Relaxed structures: Ba6AlBiSb

In Ba6AlBiSb, every Bi atom was replaced by P, As, Sn or Pb. Each began in the structure of Ba6AlBiSb, and the atoms and the lattice relaxed within its symmetry.

Ba6AlSbP (P-6), relaxed in PBEsol (VASP):
{"group": "P-6", "cell": {"a": 8.691, "c": 5.205}, "sites": [["Al", "1a", 0, 0, 0], ["Ba", "3j", 0.0065, 0.4324, 0], ["Ba", "3k", 0.0237, 0.7512, 0.5], ["P", "1d", "1/3", "2/3", 0.5], ["Sb", "1f", "2/3", "1/3", 0.5]]}

Ba6AlSbAs (P-6), relaxed in PBEsol (VASP):
{"group": "P-6", "cell": {"a": 8.78, "c": 5.208}, "sites": [["Al", "1a", 0, 0, 0], ["As", "1d", "1/3", "2/3", 0.5], ["Ba", "3j", 0.0047, 0.4308, 0], ["Ba", "3k", 0.0163, 0.7495, 0.5], ["Sb", "1f", "2/3", "1/3", 0.5]]}

Ba6AlSnSb (P-6), relaxed in PBEsol (VASP):
{"group": "P-6", "cell": {"a": 8.992, "c": 5.27}, "sites": [["Al", "1a", 0, 0, 0], ["Ba", "3j", 0.0033, 0.4229, 0], ["Ba", "3k", 0.2545, 0.2519, 0.5], ["Sb", "1f", "2/3", "1/3", 0.5], ["Sn", "1d", "1/3", "2/3", 0.5]]}

Ba6AlPbSb (P-6), relaxed in PBEsol (VASP):
{"group": "P-6", "cell": {"a": 9.024, "c": 5.278}, "sites": [["Al", "1a", 0, 0, 0], ["Ba", "3j", 0.0003, 0.4205, 0], ["Ba", "3k", 0.2547, 0.2507, 0.5], ["Pb", "1d", "1/3", "2/3", 0.5], ["Sb", "1f", "2/3", "1/3", 0.5]]}
